Relaxed structures from a DFT study of an O vacancy holding one H in amorphous In-Ga-Zn oxide (In:Ga:Zn = 1:1:4)

They can include metastable forms and reference structures, such as a clean host or a free molecule. Learned potentials proposed many of the starting structures, and made any amorphous part.

A periodic cell (Ga12HIn12O83Zn48, charge +1), relaxed in r2SCAN:
156
Lattice="12.5209 0 0 0 12.5209 0 0 0 12.5209" pbc="T T T"
O 5.917 4.481 0.13
Zn 11.928 8.039 0.129
Zn 7.703 10.618 0.211
Zn 11.187 2.04 0.277
Ga 7.432 7.664 0.337
O 8.704 8.993 0.293
O 3.019 3.627 0.467
O 5.279 1.086 0.617
In 9.857 5.319 0.641
O 5.815 8.458 0.683
Ga 3.643 1.883 0.774
O 8.403 3.821 0.867
In 2.127 9.392 0.991
O 0.376 2.65 1.14
In 1.092 0.462 1.308
O 0.766 5.423 1.267
O 8.215 6.506 1.592
O 12.409 8.513 1.922
O 10.942 11.229 1.918
O 10.403 1.725 2.045
O 1.889 11.151 2.044
O 7.442 11.262 2.002
In 9.265 12.467 1.983
Zn 6.257 0.344 2.071
In 6.632 4.785 2.066
Ga 12.41 4.138 2.228
O 2.831 1.297 2.341
O 2.906 8.005 2.308
Zn 1.296 6.885 2.414
Zn 8.876 2.866 2.549
O 10.697 4.79 2.52
In 4.94 8.334 2.635
Ga 11.339 9.707 2.785
O 7.838 1.206 2.928
O 5.413 6.272 3.118
Zn 8.646 7.666 3.08
O 5.043 3.498 3.174
Zn 3.333 11.636 3.255
O 0.37 0.591 3.467
O 4.997 0.197 3.628
O 7.989 4.242 3.637
O 6.852 8.524 3.577
O 9.685 9.246 3.618
Zn 7.781 10.197 3.573
Zn 11.367 1.737 3.834
Zn 1.809 2.039 3.755
O 0.353 3.325 3.843
Ga 4.921 1.97 4.143
O 0.566 6.512 4.15
Zn 4.329 5.031 4.178
Zn 9.727 5.178 4.176
O 4.402 10.014 4.2
O 12.212 10.033 4.426
Ga 0.532 11.688 4.649
Zn 6.632 6.929 4.717
O 8.665 6.697 4.798
Zn 8.208 0.946 4.857
O 9.864 2.052 4.929
Zn 0.306 8.175 5.03
Zn 5.632 11.367 4.995
O 7.588 11.423 5.032
O 2.336 11.617 5.086
O 3.278 2.027 5.22
O 6.372 2.132 5.326
Zn 7.045 3.963 5.302
In 0.428 4.809 5.318
O 2.771 4.878 5.356
Zn 10.306 9.333 5.452
O 5.703 5.386 5.692
Zn 3.127 9.811 5.732
O 10.879 4.849 5.817
O 12.146 12.442 6.062
O 1.859 8.418 6.166
Zn 3.215 0.294 6.382
Zn 9.864 3.244 6.411
Ga 2.737 3.339 6.422
Zn 2.52 6.594 6.439
O 11.317 8.001 6.352
O 0.881 3.083 6.74
Zn 8.404 6.332 6.678
O 5.136 12.515 6.674
O 8.252 4.327 6.809
O 8.166 0.727 6.93
Zn 8.118 11.24 6.922
Ga 6.397 1.327 7.016
O 6.843 7.538 6.984
O 9.956 10.42 7.082
O 0.864 5.8 7.25
Zn 0.406 1.288 7.297
Ga 5.536 6.264 7.325
In 11.256 6.215 7.475
Ga 11.518 11.413 7.484
O 3.947 7.037 7.582
O 3.52 10.378 7.673
Zn 0.784 8.416 7.899
O 2.191 0.684 7.995
H 10.011 2.658 8.071
O 0.271 10.297 8.07
O 6.739 10.619 8.128
Zn 9.631 1.025 8.247
O 3.107 3.596 8.182
O 6.175 2.537 8.302
O 9.354 6.74 8.283
Zn 10.185 8.726 8.377
Zn 4.997 11.464 8.426
Zn 7.52 3.893 8.544
Zn 6.908 8.697 8.541
Zn 1.941 11.24 8.485
O 11.582 0.461 8.558
Zn 3.761 8.659 8.664
In 1.093 4.245 8.78
O 6.035 5.365 8.875
Zn 4.856 3.791 8.992
O 11.525 4.76 9.026
O 11.78 7.728 9.048
O 2.016 8.443 9.458
O 8.964 12.276 9.504
O 8.679 9.09 9.581
O 5.372 8.534 9.807
Zn 7.756 10.846 9.821
In 2.907 1.633 9.913
Zn 8.519 6.261 9.905
O 4.346 0.009 9.979
O 0.984 2.564 10.199
In 10.403 3.547 10.196
O 8.462 4.279 10.203
O 1.337 11.512 10.331
Zn 12.492 0.553 10.404
Zn 11.905 6.332 10.417
Zn 5.587 6.668 10.458
Zn 0.679 9.607 10.477
O 1.149 5.454 10.589
O 4.312 3.036 10.654
Zn 2.324 7.072 10.846
O 10.445 1.677 10.961
Ga 8.884 0.693 11.063
O 7.342 1.62 11.186
O 3.931 6.067 11.164
O 7.351 6.803 11.245
Zn 9.703 8.717 11.192
Zn 5.768 0.475 11.315
O 6.505 11.056 11.301
O 11.421 9.644 11.438
Zn 3.018 11.672 11.371
Zn 5.239 9.493 11.565
Zn 7.321 3.415 11.809
O 10.571 6.857 11.794
Ga 4.257 4.432 11.909
O 11.242 4.092 12.048
O 1.24 8.248 12.012
O 2.56 0.924 12.087
In 1.054 3.985 12.126
O 3.593 10.139 12.242
O 12.188 0.264 12.336
Zn 11.072 11.209 12.441
O 9.208 12.019 12.426

A periodic cell (Ga12HIn12O83Zn48, charge +1), relaxed in HSE06:
156
Lattice="12.5209 0 0 0 12.5209 0 0 0 12.5209" pbc="T T T"
O 5.913 4.46 0.145
Zn 11.931 8.066 0.143
Zn 7.719 10.618 0.215
Zn 11.2 2.044 0.279
Ga 7.441 7.657 0.314
O 8.701 8.987 0.259
O 3.024 3.621 0.449
O 5.269 1.076 0.622
In 9.87 5.33 0.648
O 5.829 8.449 0.679
Ga 3.643 1.882 0.775
O 8.417 3.846 0.853
In 2.173 9.395 0.984
O 0.378 2.663 1.138
In 1.106 0.462 1.31
O 0.794 5.42 1.285
O 8.22 6.514 1.579
O 10.918 11.221 1.932
O 10.396 1.724 2.037
O 12.377 8.496 1.951
O 1.909 11.15 2.016
O 7.454 11.266 2
In 9.263 12.472 1.973
Zn 6.251 0.338 2.079
In 6.635 4.797 2.058
Ga 12.416 4.147 2.227
O 2.812 1.316 2.332
O 2.921 8.014 2.304
Zn 1.274 6.909 2.432
Zn 8.856 2.859 2.517
O 10.71 4.81 2.513
In 4.951 8.311 2.613
Ga 11.325 9.706 2.796
O 7.845 1.196 2.918
O 5.418 6.266 3.101
Zn 8.631 7.669 3.08
O 5.044 3.492 3.182
Zn 3.328 11.595 3.277
O 0.368 0.581 3.468
O 4.981 0.201 3.625
O 7.982 4.234 3.613
O 6.834 8.528 3.571
O 9.673 9.248 3.624
Zn 7.778 10.197 3.57
Zn 11.363 1.746 3.815
Zn 1.797 2.036 3.757
O 0.344 3.333 3.841
Ga 4.907 1.969 4.148
Zn 4.327 5.027 4.167
Zn 9.722 5.171 4.166
O 0.568 6.519 4.178
O 4.394 10.009 4.214
O 12.196 10.038 4.435
Zn 6.627 6.936 4.716
Ga 0.523 11.69 4.661
O 8.649 6.68 4.779
Zn 8.208 0.949 4.854
O 9.872 2.035 4.936
Zn 5.621 11.375 4.998
O 7.575 11.425 5.028
Zn 0.276 8.171 5.073
O 2.324 11.611 5.095
O 3.269 2.033 5.225
O 6.363 2.129 5.32
Zn 7.03 3.964 5.277
In 0.417 4.808 5.317
O 2.758 4.88 5.34
Zn 10.31 9.367 5.452
O 5.696 5.393 5.68
Zn 3.115 9.805 5.749
O 10.879 4.856 5.82
O 12.163 12.435 6.084
O 1.836 8.419 6.191
Zn 3.21 0.301 6.384
Zn 9.859 3.247 6.4
Ga 2.717 3.354 6.411
Zn 2.504 6.589 6.438
O 11.264 8.001 6.378
O 5.132 0.001 6.678
O 0.874 3.081 6.735
Zn 8.409 6.321 6.664
O 8.24 4.318 6.784
O 8.158 0.732 6.931
Zn 8.115 11.253 6.914
Ga 6.394 1.33 7.006
O 6.85 7.53 6.977
O 9.961 10.449 7.075
O 0.855 5.78 7.249
Zn 0.414 1.289 7.316
Ga 5.535 6.27 7.309
In 11.264 6.198 7.487
O 3.954 7.057 7.541
Ga 11.523 11.418 7.501
O 3.515 10.381 7.685
Zn 0.787 8.419 7.935
O 2.202 0.693 8.009
H 9.996 2.669 8.086
O 0.261 10.298 8.101
O 6.746 10.623 8.129
O 3.093 3.637 8.158
Zn 9.629 1.021 8.252
O 6.166 2.535 8.29
O 9.361 6.705 8.272
Zn 10.195 8.698 8.334
Zn 4.998 11.466 8.424
Zn 7.514 3.887 8.52
Zn 6.91 8.702 8.527
Zn 1.936 11.249 8.492
O 11.584 0.461 8.569
Zn 3.756 8.651 8.66
In 1.097 4.237 8.788
O 6.024 5.365 8.853
Zn 4.843 3.785 8.966
O 11.535 4.736 9.032
O 11.781 7.698 9.047
O 2.023 8.437 9.483
O 8.963 12.286 9.516
O 8.703 9.076 9.555
O 5.375 8.53 9.794
Zn 7.781 10.832 9.811
In 2.916 1.628 9.938
Zn 8.507 6.24 9.888
O 4.352 0.015 9.986
O 1.008 2.56 10.197
In 10.402 3.553 10.212
O 8.464 4.263 10.181
O 1.349 11.516 10.343
Zn 12.513 0.559 10.415
Zn 11.904 6.311 10.426
Zn 5.58 6.666 10.439
Zn 0.693 9.617 10.498
O 4.301 3.051 10.635
O 1.154 5.439 10.597
Zn 2.318 7.064 10.872
O 10.442 1.692 10.971
Ga 8.89 0.697 11.069
O 7.351 1.616 11.209
O 3.938 6.069 11.182
O 7.348 6.795 11.229
Zn 9.724 8.716 11.175
Zn 5.784 0.464 11.327
O 6.529 11.048 11.295
Zn 3.034 11.675 11.371
O 11.431 9.653 11.452
Zn 5.261 9.493 11.558
Zn 7.331 3.42 11.807
O 10.587 6.857 11.809
Ga 4.264 4.43 11.905
O 11.249 4.11 12.046
O 1.25 8.262 12.04
O 2.566 0.922 12.09
In 1.063 3.997 12.142
O 3.613 10.139 12.233
O 12.202 0.267 12.351
O 9.217 12.027 12.429
Zn 11.077 11.217 12.46

A periodic cell (Ga12HIn12O83Zn48, charge -1), relaxed in r2SCAN:
156
Lattice="12.5209 0 0 0 12.5209 0 0 0 12.5209" pbc="T T T"
Zn 11.239 2.085 0.227
O 5.9 4.592 0.201
Zn 11.95 8.026 0.169
Zn 7.742 10.633 0.188
Ga 7.368 7.7 0.306
O 3.02 3.668 0.4
O 8.692 8.992 0.36
In 9.717 5.2 0.467
O 5.303 1.153 0.61
Ga 3.664 1.944 0.741
O 5.778 8.537 0.717
In 2.137 9.446 0.996
O 0.398 2.698 1.166
O 8.28 3.747 1.151
In 1.152 0.527 1.303
O 0.797 5.473 1.255
O 8.124 6.506 1.539
In 9.257 0.033 1.913
O 12.466 8.597 1.921
O 10.421 1.758 1.96
O 1.959 11.221 2.036
O 7.457 11.302 1.978
O 10.903 11.255 1.958
Zn 6.266 0.383 2.059
Ga 12.377 4.227 2.203
In 6.641 4.834 2.158
O 2.881 1.411 2.344
O 2.929 8.062 2.309
O 10.658 4.876 2.446
Zn 1.32 6.935 2.404
In 4.956 8.381 2.682
Zn 8.938 2.93 2.791
Ga 11.37 9.75 2.834
O 7.822 1.235 2.928
Zn 8.613 7.695 2.952
O 5.063 3.575 3.233
O 5.441 6.359 3.247
Zn 3.358 11.658 3.278
O 0.434 0.645 3.464
Zn 7.877 10.247 3.538
O 5.008 0.221 3.623
O 6.9 8.582 3.593
O 9.713 9.202 3.583
Zn 11.406 1.752 3.711
Zn 1.823 2.145 3.736
O 0.355 3.412 3.828
O 8.008 4.483 3.791
Ga 4.908 2.002 4.127
O 0.613 6.566 4.146
Zn 9.781 5.353 4.151
O 4.417 10.031 4.222
Zn 4.391 5.099 4.29
O 12.371 10.052 4.368
O 9.795 2.196 4.614
Ga 0.551 11.729 4.648
Zn 8.219 0.931 4.824
Zn 6.697 7.061 4.837
O 8.829 6.977 4.942
Zn 0.363 8.249 5.026
Zn 5.659 11.374 4.987
O 7.601 11.425 5.028
O 2.356 11.654 5.095
O 3.289 2.065 5.218
O 6.361 2.151 5.309
In 0.489 4.875 5.333
Zn 7.064 3.96 5.381
O 2.823 4.905 5.433
Zn 9.971 8.715 5.463
Zn 3.116 9.848 5.749
O 10.926 4.945 5.752
O 5.779 5.43 5.793
O 12.075 12.467 6.01
Zn 10.033 3.24 6.228
O 1.921 8.406 6.185
Zn 3.212 0.334 6.39
O 11.425 7.934 6.372
Ga 2.795 3.348 6.484
Zn 2.56 6.606 6.536
O 5.138 0 6.657
Zn 8.376 6.205 6.748
O 0.944 3.11 6.761
O 8.383 4.232 6.793
O 8.227 0.762 6.854
Zn 8.194 11.249 6.922
Ga 6.427 1.293 6.967
O 6.88 7.585 7.003
O 9.923 10.27 7.037
H 10.81 2.247 7.24
Zn 0.31 1.316 7.292
O 0.882 5.814 7.295
Ga 5.598 6.298 7.428
Ga 11.456 11.341 7.38
In 11.222 6.179 7.539
O 3.984 7.018 7.698
O 3.507 10.433 7.673
Zn 0.7 8.402 7.89
O 0.299 10.3 7.899
O 2.16 0.724 7.968
O 6.764 10.662 8.111
Zn 9.731 1.197 8.234
O 3.249 3.569 8.234
O 6.304 2.529 8.253
O 9.285 6.699 8.352
Zn 1.88 11.286 8.442
Zn 5.011 11.47 8.427
Zn 8.074 3.241 8.489
Zn 10.139 8.706 8.457
O 11.59 0.332 8.565
Zn 6.941 8.743 8.611
Zn 3.697 8.716 8.658
In 1.073 4.241 8.792
Zn 5.104 3.825 9.016
O 11.501 4.718 9.046
O 6.19 5.473 8.988
O 11.724 7.707 9.088
O 1.956 8.452 9.436
O 8.915 12.392 9.422
O 8.683 9.178 9.639
In 2.989 1.74 9.842
Zn 8.198 6.048 9.842
O 5.308 8.683 9.777
Zn 7.778 10.93 9.813
O 4.378 0.076 9.955
In 10.135 3.517 10.101
O 1.077 2.593 10.19
O 1.317 11.491 10.302
Zn 12.445 0.513 10.403
Zn 11.788 6.233 10.461
Zn 5.473 6.822 10.467
Zn 0.667 9.601 10.515
O 1.119 5.482 10.573
O 4.46 3.075 10.657
Zn 2.256 7.085 10.828
Ga 8.951 0.729 11.026
O 10.555 1.639 10.956
O 8.656 4.669 11.108
O 7.245 7.125 11.115
O 3.883 6.109 11.155
Zn 9.687 8.65 11.242
Zn 5.806 0.534 11.309
O 7.406 1.656 11.267
O 6.52 11.114 11.305
Zn 2.997 11.736 11.313
O 11.409 9.649 11.455
Zn 5.235 9.578 11.577
Ga 4.289 4.487 11.892
O 10.605 6.893 11.88
Zn 7.297 3.404 12.009
O 11.282 4.066 11.959
O 1.259 8.284 12.031
O 2.589 0.968 12.074
In 1.025 4.006 12.099
O 3.568 10.209 12.209
O 12.252 0.235 12.364
O 9.235 12.013 12.376
Zn 11.104 11.203 12.487

A periodic cell (Ga12HIn12O83Zn48, charge -1), relaxed in HSE06:
156
Lattice="12.5209 0 0 0 12.5209 0 0 0 12.5209" pbc="T T T"
Zn 11.251 2.089 0.227
O 5.893 4.567 0.216
Zn 11.95 8.045 0.182
Zn 7.746 10.639 0.197
Ga 7.366 7.696 0.294
O 8.681 8.989 0.338
O 3.019 3.662 0.386
In 9.732 5.202 0.465
O 5.291 1.143 0.61
Ga 3.659 1.943 0.734
O 5.785 8.538 0.719
In 2.183 9.449 0.987
O 8.293 3.769 1.15
O 0.401 2.706 1.167
In 1.166 0.525 1.299
O 0.82 5.47 1.269
O 8.122 6.511 1.529
In 9.253 0.037 1.904
O 10.414 1.754 1.951
O 12.433 8.575 1.95
O 1.976 11.219 2.009
O 10.876 11.247 1.972
O 7.464 11.31 1.98
Zn 6.26 0.383 2.065
Ga 12.382 4.234 2.2
In 6.649 4.84 2.151
O 2.866 1.423 2.329
O 2.942 8.072 2.307
O 10.669 4.889 2.437
Zn 1.298 6.957 2.418
In 4.964 8.365 2.67
Zn 8.929 2.92 2.781
Ga 11.358 9.75 2.846
O 7.83 1.226 2.921
Zn 8.596 7.701 2.947
O 5.071 3.57 3.24
O 5.445 6.356 3.231
Zn 3.352 11.629 3.294
O 0.435 0.636 3.46
Zn 7.87 10.252 3.539
O 4.994 0.229 3.621
O 6.885 8.586 3.59
O 9.7 9.205 3.587
Zn 11.409 1.761 3.687
Zn 1.816 2.144 3.729
O 0.352 3.421 3.825
O 8.005 4.475 3.776
Ga 4.9 2.003 4.134
Zn 9.779 5.34 4.148
O 0.628 6.569 4.175
O 4.413 10.028 4.23
Zn 4.393 5.094 4.279
O 12.364 10.057 4.369
O 9.801 2.19 4.61
Ga 0.543 11.73 4.652
Zn 8.222 0.936 4.824
Zn 6.697 7.062 4.832
O 8.816 6.966 4.926
Zn 5.649 11.387 4.99
O 7.591 11.43 5.027
Zn 0.345 8.25 5.059
O 2.346 11.65 5.1
O 3.283 2.072 5.221
O 6.357 2.148 5.307
In 0.479 4.873 5.333
Zn 7.056 3.96 5.365
O 2.819 4.905 5.425
Zn 9.952 8.7 5.454
O 10.927 4.949 5.758
O 5.781 5.439 5.781
Zn 3.107 9.846 5.761
O 12.081 12.46 6.019
Zn 10.031 3.24 6.221
O 1.906 8.408 6.207
Zn 3.209 0.341 6.387
O 11.388 7.926 6.384
Ga 2.775 3.356 6.477
Zn 2.546 6.601 6.53
O 5.136 0.009 6.66
Zn 8.381 6.194 6.745
O 0.934 3.111 6.755
O 8.376 4.223 6.776
O 8.223 0.77 6.86
Zn 8.192 11.259 6.917
Ga 6.427 1.299 6.962
O 6.89 7.578 7
O 9.924 10.283 7.037
H 10.818 2.25 7.247
Zn 0.311 1.313 7.296
O 0.878 5.794 7.295
Ga 5.598 6.306 7.411
Ga 11.459 11.338 7.383
In 11.235 6.168 7.548
O 3.991 7.04 7.655
O 3.504 10.436 7.682
Zn 0.707 8.404 7.922
O 0.29 10.296 7.916
O 2.163 0.727 7.971
O 6.769 10.669 8.115
Zn 9.741 1.181 8.244
O 6.296 2.53 8.245
O 3.229 3.578 8.222
O 9.298 6.677 8.344
Zn 10.148 8.693 8.432
Zn 1.871 11.293 8.444
Zn 5.01 11.476 8.422
Zn 8.061 3.253 8.48
O 11.595 0.323 8.568
Zn 6.938 8.75 8.6
Zn 3.692 8.711 8.655
In 1.072 4.234 8.797
Zn 5.086 3.822 8.997
O 11.506 4.704 9.048
O 6.167 5.474 8.967
O 11.726 7.687 9.086
O 8.914 12.393 9.438
O 1.964 8.444 9.46
O 8.696 9.158 9.627
In 2.992 1.747 9.847
O 5.309 8.676 9.769
Zn 7.798 10.914 9.81
Zn 8.218 6.063 9.853
O 4.377 0.092 9.953
In 10.137 3.512 10.099
O 1.092 2.594 10.184
O 1.324 11.49 10.309
Zn 12.46 0.514 10.411
Zn 5.467 6.812 10.44
Zn 11.787 6.216 10.466
Zn 0.685 9.606 10.541
O 4.443 3.09 10.644
O 1.123 5.467 10.579
Zn 2.251 7.075 10.854
Ga 8.954 0.737 11.03
O 10.555 1.646 10.961
O 8.681 4.674 11.107
O 7.232 7.109 11.115
O 3.89 6.113 11.177
Zn 9.704 8.654 11.241
Zn 5.816 0.533 11.313
O 7.414 1.66 11.28
O 6.535 11.111 11.3
Zn 3.009 11.744 11.304
O 11.418 9.653 11.475
Zn 5.248 9.58 11.57
Ga 4.291 4.487 11.894
O 10.616 6.891 11.889
Zn 7.316 3.416 12.01
O 11.292 4.072 11.96
O 2.588 0.969 12.072
In 1.029 4.014 12.111
O 1.269 8.293 12.061
O 3.579 10.211 12.191
O 12.262 0.237 12.377
O 9.236 12.023 12.38
Zn 11.104 11.212 12.504

A periodic cell (Ga12HIn12O83Zn48, charge +1), relaxed in r2SCAN:
156
Lattice="12.5209 0 0 0 12.5209 0 0 0 12.5209" pbc="T T T"
O 5.943 4.518 0.107
Zn 11.969 8.041 0.15
Zn 7.738 10.611 0.174
Zn 11.19 2.09 0.269
Ga 7.477 7.666 0.33
O 8.746 8.999 0.315
O 3.012 3.644 0.409
O 5.238 1.086 0.595
In 9.882 5.287 0.581
Ga 3.601 1.895 0.74
O 5.852 8.448 0.654
O 8.416 3.812 0.846
In 2.172 9.43 0.993
O 0.355 2.694 1.142
O 0.759 5.466 1.26
In 1.059 0.464 1.439
O 8.244 6.495 1.572
O 12.432 8.553 1.945
O 10.952 11.258 1.932
In 9.26 12.482 1.947
Zn 6.235 0.342 2.044
O 10.407 1.731 2.042
In 6.647 4.798 2.038
O 7.442 11.277 1.957
O 1.895 11.157 2.09
Ga 12.416 4.183 2.234
O 2.792 1.367 2.333
O 2.924 8.03 2.314
Zn 1.292 6.932 2.421
Zn 8.872 2.877 2.531
O 10.688 4.79 2.497
In 4.962 8.334 2.593
Ga 11.354 9.74 2.804
O 7.82 1.217 2.893
Zn 8.691 7.67 3.044
O 4.992 3.521 3.11
O 5.424 6.278 3.08
Zn 3.335 11.567 3.307
O 6.869 8.53 3.529
Zn 7.795 10.204 3.527
O 4.967 0.201 3.601
O 0.344 0.624 3.573
O 7.974 4.247 3.618
O 9.695 9.259 3.615
Zn 11.329 1.8 3.847
Zn 1.796 2.078 3.789
O 0.343 3.361 3.848
Ga 4.866 1.99 4.069
Zn 4.34 5.05 4.154
Zn 9.725 5.147 4.18
O 0.565 6.546 4.161
O 4.407 10.019 4.228
O 12.177 10.078 4.48
Zn 6.663 6.926 4.65
Zn 8.175 0.996 4.819
O 8.685 6.704 4.763
Ga 0.491 11.723 4.761
O 9.824 2.114 4.935
Zn 5.648 11.381 4.977
O 7.597 11.426 4.988
Zn 0.289 8.198 5.067
O 2.302 11.604 5.125
O 3.258 2.035 5.216
O 6.288 2.196 5.27
Zn 7.044 3.992 5.294
In 0.433 4.838 5.325
O 2.786 4.891 5.352
Zn 10.295 9.358 5.459
O 5.717 5.447 5.664
O 10.886 4.841 5.828
Zn 3.14 9.805 5.763
O 1.852 8.43 6.188
O 12.145 12.478 6.224
Zn 3.182 0.296 6.378
Ga 2.756 3.362 6.421
Zn 2.543 6.612 6.431
O 11.288 8.017 6.378
Zn 9.879 3.243 6.512
O 5.087 12.511 6.644
Zn 8.426 6.398 6.653
O 8.008 0.745 6.844
O 0.903 3.098 6.766
O 8.252 4.396 6.774
Ga 6.265 1.383 6.942
Zn 8.135 11.279 6.877
O 6.886 7.616 6.991
O 9.959 10.45 7.095
O 0.89 5.818 7.245
Ga 5.586 6.338 7.296
Zn 0.448 1.324 7.375
In 11.265 6.209 7.482
O 3.972 7.054 7.57
Ga 11.505 11.384 7.581
O 3.55 10.373 7.687
Zn 0.803 8.389 7.939
O 2.211 0.673 8.027
O 0.29 10.28 8.122
O 6.789 10.663 8.123
Zn 9.161 1.494 8.184
O 3.142 3.581 8.189
O 6.154 2.587 8.252
O 9.363 6.761 8.282
Zn 10.218 8.703 8.386
Zn 5.037 11.461 8.412
Zn 7.553 3.909 8.509
Zn 1.979 11.214 8.518
Zn 6.971 8.746 8.575
Zn 3.79 8.657 8.676
O 11.823 0.319 8.846
In 1.116 4.264 8.782
O 6.092 5.431 8.844
Zn 4.894 3.905 8.974
O 11.55 4.742 9.003
O 11.801 7.689 9.07
H 11.001 0.58 9.303
O 9.045 12.457 9.375
O 2.05 8.434 9.474
O 8.747 9.178 9.589
In 3.056 1.7 9.839
O 5.406 8.569 9.803
Zn 7.869 10.96 9.758
Zn 8.525 6.235 9.885
O 4.419 0.034 9.959
In 10.348 3.408 9.988
O 1.094 2.559 10.202
O 8.448 4.291 10.211
Zn 11.857 6.244 10.44
O 1.498 11.421 10.397
Zn 5.617 6.704 10.457
Zn 0.712 9.583 10.501
O 4.426 3.079 10.63
O 1.168 5.463 10.578
Zn 0.485 0.594 10.69
Zn 2.336 7.066 10.858
O 10.505 1.651 11.021
Ga 8.936 0.71 11.051
O 3.959 6.077 11.127
O 7.386 1.622 11.19
O 7.389 6.863 11.212
Zn 9.739 8.721 11.203
O 6.583 11.083 11.243
Zn 5.823 0.485 11.317
Zn 3.168 11.697 11.41
O 11.464 9.649 11.451
Zn 5.303 9.517 11.555
Zn 7.337 3.438 11.776
O 10.599 6.886 11.822
O 11.236 4.117 11.888
Ga 4.282 4.454 11.897
O 2.546 0.937 12.024
O 1.292 8.258 12.045
In 1.032 4.008 12.112
O 12.245 0.253 12.429
O 3.722 10.2 12.358
O 9.246 11.996 12.381
Zn 11.114 11.211 12.451

A periodic cell (Ga12HIn12O83Zn48, charge +1), relaxed in HSE06:
156
Lattice="12.5209 0 0 0 12.5209 0 0 0 12.5209" pbc="T T T"
O 5.941 4.49 0.13
Zn 11.971 8.065 0.17
Zn 7.754 10.61 0.182
Zn 11.187 2.113 0.251
Ga 7.49 7.654 0.309
O 8.745 8.991 0.287
O 3.007 3.61 0.38
O 5.183 1.042 0.589
In 9.897 5.295 0.582
O 5.866 8.43 0.643
Ga 3.54 1.845 0.703
O 8.434 3.835 0.829
In 2.226 9.436 0.976
O 0.339 2.711 1.131
O 0.789 5.464 1.267
In 0.945 0.402 1.549
O 8.251 6.502 1.563
O 10.966 11.274 1.945
In 9.264 12.486 1.938
Zn 6.221 0.341 2.037
O 10.408 1.727 2.033
In 6.655 4.811 2.031
O 12.383 8.524 1.985
O 7.458 11.287 1.955
O 1.878 11.124 2.09
Ga 12.425 4.193 2.224
O 2.702 1.331 2.278
O 2.944 8.037 2.298
Zn 1.279 6.952 2.43
Zn 8.853 2.867 2.493
O 10.704 4.808 2.487
In 4.976 8.3 2.56
Ga 11.343 9.749 2.818
O 7.824 1.209 2.874
Zn 8.684 7.683 3.044
O 4.988 3.513 3.125
O 5.43 6.271 3.067
Zn 3.31 11.537 3.329
O 6.849 8.538 3.516
Zn 7.785 10.209 3.527
O 4.938 0.218 3.588
O 0.318 0.619 3.627
O 7.969 4.238 3.591
O 9.683 9.281 3.623
Zn 11.316 1.839 3.845
Zn 1.801 2.083 3.779
O 0.346 3.369 3.84
Ga 4.874 1.993 4.086
Zn 4.34 5.045 4.15
Zn 9.722 5.139 4.166
O 0.59 6.548 4.185
O 4.39 10.028 4.247
O 12.155 10.09 4.499
Zn 6.66 6.938 4.646
O 8.672 6.689 4.737
Zn 8.172 1.004 4.813
Ga 0.465 11.726 4.828
O 9.817 2.116 4.943
Zn 5.628 11.397 4.971
O 7.578 11.436 4.98
Zn 0.262 8.187 5.098
O 2.278 11.608 5.145
O 3.252 2.045 5.211
O 6.302 2.187 5.267
Zn 7.042 3.996 5.27
In 0.428 4.835 5.324
O 2.778 4.892 5.346
Zn 10.313 9.409 5.468
O 5.716 5.45 5.651
O 10.893 4.852 5.825
Zn 3.127 9.804 5.781
O 1.823 8.44 6.211
O 12.143 12.479 6.285
Zn 3.18 0.307 6.377
Ga 2.737 3.371 6.413
Zn 2.522 6.617 6.428
O 11.244 8.014 6.387
Zn 9.886 3.252 6.517
O 5.087 0.005 6.639
Zn 8.435 6.387 6.632
O 0.899 3.097 6.764
O 8.248 4.388 6.75
O 8.008 0.743 6.85
Ga 6.276 1.384 6.939
Zn 8.123 11.282 6.866
O 6.895 7.611 6.964
O 9.957 10.478 7.106
O 0.884 5.801 7.242
Ga 5.587 6.35 7.272
Zn 0.451 1.337 7.438
In 11.275 6.2 7.488
O 3.982 7.082 7.518
O 3.535 10.378 7.698
Ga 11.478 11.415 7.652
O 2.235 0.686 8.038
Zn 0.793 8.406 7.967
O 6.789 10.651 8.114
Zn 9.19 1.441 8.197
O 6.14 2.596 8.23
O 3.136 3.603 8.172
O 0.257 10.292 8.168
O 9.367 6.728 8.266
Zn 10.212 8.678 8.35
Zn 5.038 11.457 8.391
Zn 7.547 3.902 8.479
Zn 1.96 11.229 8.521
Zn 6.962 8.739 8.554
Zn 3.776 8.65 8.67
In 1.121 4.269 8.789
O 6.088 5.451 8.82
O 11.838 0.351 8.875
Zn 4.892 3.928 8.945
O 11.558 4.731 9.001
O 11.792 7.669 9.065
H 11.113 0.673 9.437
O 9.036 12.425 9.395
O 2.05 8.415 9.49
O 8.753 9.144 9.572
In 3.105 1.724 9.815
O 5.401 8.561 9.791
Zn 7.872 10.925 9.752
O 4.454 0.044 9.934
Zn 8.501 6.212 9.86
In 10.345 3.409 9.973
O 1.132 2.585 10.19
O 8.445 4.27 10.183
Zn 11.852 6.228 10.443
O 1.522 11.395 10.41
Zn 5.605 6.701 10.452
Zn 0.718 9.583 10.514
O 4.448 3.106 10.605
O 1.165 5.458 10.586
Zn 0.646 0.617 10.797
Zn 2.33 7.056 10.885
Ga 8.941 0.7 11.05
O 10.503 1.651 10.998
O 7.4 1.609 11.231
O 3.963 6.071 11.161
O 7.385 6.843 11.202
Zn 9.756 8.71 11.189
O 6.602 11.069 11.246
Zn 5.837 0.475 11.322
Zn 3.218 11.687 11.362
Zn 5.327 9.511 11.549
O 11.469 9.649 11.466
Zn 7.35 3.442 11.77
O 10.617 6.884 11.839
O 2.564 0.943 11.897
O 11.227 4.122 11.872
Ga 4.289 4.437 11.905
In 1.039 4.013 12.114
O 1.301 8.274 12.073
O 3.754 10.213 12.355
Zn 11.115 11.221 12.447
O 9.26 12.001 12.389
O 12.259 0.259 12.457
